Relaxed point defects in Sc3SiTe2 (C2/m)

Each is one defect in a periodic cell, named by the atoms that it adds and removes. Nearby atoms may have rearranged, and its site needn't be the most stable one. Unless it was free, the lattice is the bulk crystal's, which may come from another functional.

One Sc vacancy (Sc23Si8Te16), relaxed in r2SCAN:
47
Lattice="5.8517 -6.083 -6.7214 5.8517 6.083 -6.7214 2.3436 24.3321 13.4415" pbc="T T T"
Te 10.531 1.956 -10.096
Sc 8.142 -2.15 -8.225
Sc 8.142 2.15 -8.225
Sc 11.627 8.275 -8.226
Si 5.868 -2.045 -6.72
Si 5.868 2.045 -6.72
Si 9.357 4.044 -6.714
Si 9.357 8.122 -6.714
Sc 6.921 0 -5.283
Sc 7.099 3.94 -5.18
Sc 7.099 8.226 -5.18
Sc 10.634 10.007 -5.235
Te 4.709 0 -3.37
Te 4.68 4.127 -3.374
Te 8.201 10.22 -3.359
Te 8.117 6.083 -3.323
Te 11.689 16.299 -3.345
Sc 2.526 0 -1.476
Sc 5.775 9.974 -1.505
Sc 9.526 12.166 -1.46
Sc 9.227 16.094 -1.494
Te 3.589 6.083 -0.054
Si 7.019 8.155 0.008
Te 6.998 12.166 0.012
Si 7.019 16.177 0.008
Te 10.527 18.249 0.006
Sc 7.988 18.249 1.424
Sc 4.782 8.242 1.487
Sc 4.459 12.166 1.526
Sc 8.27 14.331 1.517
Sc 11.57 24.332 1.5
Te 2.349 8.029 3.363
Te 5.838 14.116 3.377
Te 5.853 18.249 3.366
Te 9.364 20.196 3.368
Te 9.359 24.332 3.358
Sc 3.375 14.321 5.227
Sc 6.94 16.067 5.223
Sc 6.94 20.431 5.223
Sc 7.197 24.332 5.261
Si 4.685 16.211 6.725
Te 8.2 18.249 6.699
Si 4.685 20.287 6.725
Sc 2.418 16.084 8.239
Sc 5.955 22.151 8.24
Sc 5.955 26.513 8.24
Te 3.512 22.385 10.089

One Te vacancy (Sc24Si8Te15), relaxed in r2SCAN:
47
Lattice="5.8517 -6.083 -6.7214 5.8517 6.083 -6.7214 2.3436 24.3321 13.4415" pbc="T T T"
Te 10.542 1.936 -10.096
Sc 8.1 -2.186 -8.21
Sc 8.1 2.186 -8.21
Sc 11.612 8.257 -8.222
Si 5.852 -2.062 -6.721
Si 5.852 2.062 -6.721
Si 9.348 4.056 -6.718
Si 9.348 8.11 -6.718
Sc 6.824 0 -5.244
Sc 7.076 3.965 -5.244
Sc 7.076 8.201 -5.244
Sc 10.619 9.987 -5.223
Te 4.69 4.147 -3.374
Te 8.176 6.083 -3.374
Te 8.173 10.193 -3.387
Te 4.635 0 -3.332
Te 11.726 16.276 -3.335
Sc 6.02 6.083 -1.458
Sc 5.761 9.992 -1.501
Sc 9.537 12.166 -1.472
Sc 9.279 16.07 -1.499
Sc 2.428 0 -1.429
Te 3.5 6.083 0.009
Si 7.023 8.128 -0.001
Te 7.023 12.166 -0.001
Si 7.023 16.204 -0.001
Te 10.547 18.249 -0.01
Sc 11.619 24.332 1.428
Sc 4.768 8.262 1.498
Sc 4.51 12.166 1.471
Sc 8.286 14.34 1.5
Sc 8.027 18.249 1.457
Te 2.321 8.056 3.334
Te 9.412 24.332 3.331
Te 5.874 14.139 3.386
Te 5.871 18.249 3.373
Te 9.357 20.185 3.373
Sc 3.428 14.345 5.222
Sc 6.971 16.131 5.243
Sc 6.971 20.367 5.243
Sc 7.223 24.332 5.243
Si 4.699 16.222 6.717
Si 4.699 20.276 6.717
Sc 2.435 16.075 8.221
Sc 5.947 22.146 8.209
Sc 5.947 26.518 8.209
Te 3.505 22.397 10.094
